Relaxed surfaces of CaMg8Ag4 (I4/mmm)

Miller indices refer to the conventional cell with roughly a = 9.9 Å, c = 5.7 Å. A slab's termination, or an adsorbate's site, needn't be the most stable one. Unless it was free, the lattice is the bulk crystal's, which may come from another functional.

A (321) slab (40 Ag, 10 Ca and 80 Mg atoms), relaxed in r2SCAN:
130
Lattice="14.9993 0 0 2.1474 14.8414 0 0 0 27.2939" pbc="T T F"
Ag 1.749 7.843 7.893
Ag 0.354 0.344 8.07
Mg 4.674 3.546 8.123
Mg 11.826 3.75 8.201
Mg 16.6 12.628 8.245
Mg 9.204 12.73 8.359
Mg 4.038 6.538 8.504
Mg 11.126 6.674 8.629
Mg 5.083 0.345 8.739
Mg 12.584 0.444 8.673
Mg 8.576 4.784 8.694
Mg 1.047 5.18 8.709
Ca 4.378 10.091 8.73
Ca 11.842 10.3 8.789
Mg 4.568 13.602 8.829
Ag 14.416 2.745 8.92
Ag 15.476 10.105 8.888
Mg 12.041 13.711 8.881
Ag 7.072 2.299 9.023
Mg 14.155 7.641 8.99
Ag 8.101 10.112 8.953
Mg 7.017 7.546 9.058
Mg 2.266 2.032 9.419
Mg 9.803 1.932 9.575
Ag 6.926 12.535 9.903
Ag 14.393 12.511 9.924
Ag 6.007 5.075 10.002
Ag 13.366 5.154 10.07
Mg 2.157 8.262 10.506
Mg 9.605 8.406 10.588
Mg 5.032 2.485 10.928
Mg 12.529 2.537 10.948
Mg 3.148 4.956 11.04
Mg 1.854 11.3 10.975
Ca 0.011 0.002 11.096
Mg 10.56 4.985 11.144
Ag 4.89 7.402 11.135
Mg 9.335 11.388 11.074
Ag 12.267 7.489 11.155
Ag 5.767 14.827 11.212
Ca 9.639 14.835 11.214
Ag 13.355 14.836 11.214
Mg 15.362 3.581 11.35
Mg 6.544 9.846 11.265
Mg 13.981 9.899 11.29
Mg 7.846 3.478 11.41
Mg 4.646 12.263 11.554
Mg 12.126 12.342 11.628
Mg 15.062 6.615 11.928
Mg 7.639 6.529 11.975
Ag 2.673 2.34 12.416
Ag 3.808 9.719 12.403
Ag 10.194 2.317 12.504
Ag 11.26 9.796 12.499
Mg 14.949 12.884 12.825
Mg 7.4 12.943 12.864
Mg 2.94 7.144 13.242
Mg 10.42 7.17 13.33
Mg 12.527 1.049 13.514
Mg 4.981 1.096 13.533
Mg 16.033 9.571 13.517
Ca 5.359 4.637 13.647
Ca 12.858 4.637 13.647
Ag 1.619 4.655 13.609
Mg 8.539 9.625 13.589
Ag 2.693 12.002 13.608
Ag 9.098 4.619 13.685
Ag 10.172 12.113 13.686
Mg 4.326 14.49 13.704
Mg 5.737 8.179 13.761
Mg 13.19 8.225 13.78
Mg 11.831 14.545 13.777
Mg 15.297 2.104 13.964
Mg 7.778 2.13 14.052
Mg 5.465 11.173 14.429
Mg 12.915 11.231 14.469
Ag 15.523 6.958 14.789
Ag 16.604 14.32 14.795
Ag 8.044 6.934 14.878
Ag 9.057 14.396 14.891
Mg 3.079 2.745 15.319
Mg 10.655 2.659 15.366
Mg 15.738 11.773 15.666
Mg 8.219 11.852 15.74
Mg 10.355 5.693 15.944
Mg 2.872 5.796 15.884
Mg 13.883 14.217 16.004
Mg 6.321 14.27 16.029
Ag 13.449 1.785 16.139
Ca 3.226 9.281 16.08
Ag 7.098 9.289 16.082
Ag 14.509 9.279 16.079
Ag 5.828 1.872 16.159
Mg 15.157 4.289 16.15
Ca 10.706 9.273 16.198
Mg 3.53 12.727 16.22
Mg 7.569 4.318 16.253
Mg 13.187 6.737 16.346
Mg 11.011 12.816 16.319
Mg 5.685 6.789 16.366
Mg 1.112 0.868 16.706
Mg 8.56 1.012 16.788
Ag 12.351 4.12 17.224
Ag 4.71 4.2 17.292
Ag 5.939 11.58 17.391
Ag 13.471 11.605 17.37
Mg 15.914 7.342 17.719
Mg 8.452 7.242 17.875
Mg 3.7 1.728 18.236
Mg 11.562 1.634 18.303
Ag 3.646 6.975 18.271
Ag 4.764 14.004 18.341
Ag 11.301 6.53 18.374
Mg 15.823 10.405 18.413
Ag 12.389 14.01 18.406
Mg 8.297 10.513 18.465
Ca 16.022 13.816 18.505
Mg 9.67 4.095 18.585
Mg 2.142 4.49 18.6
Mg 13.132 8.83 18.621
Mg 5.635 8.929 18.554
Ca 8.486 14.024 18.564
Mg 14.591 2.6 18.664
Mg 6.68 2.736 18.789
Mg 3.661 11.385 18.935
Mg 11.265 11.488 19.049
Mg 13.89 5.524 19.092
Mg 6.043 5.728 19.17
Ag 10.363 8.93 19.224
Ag 8.969 1.431 19.4
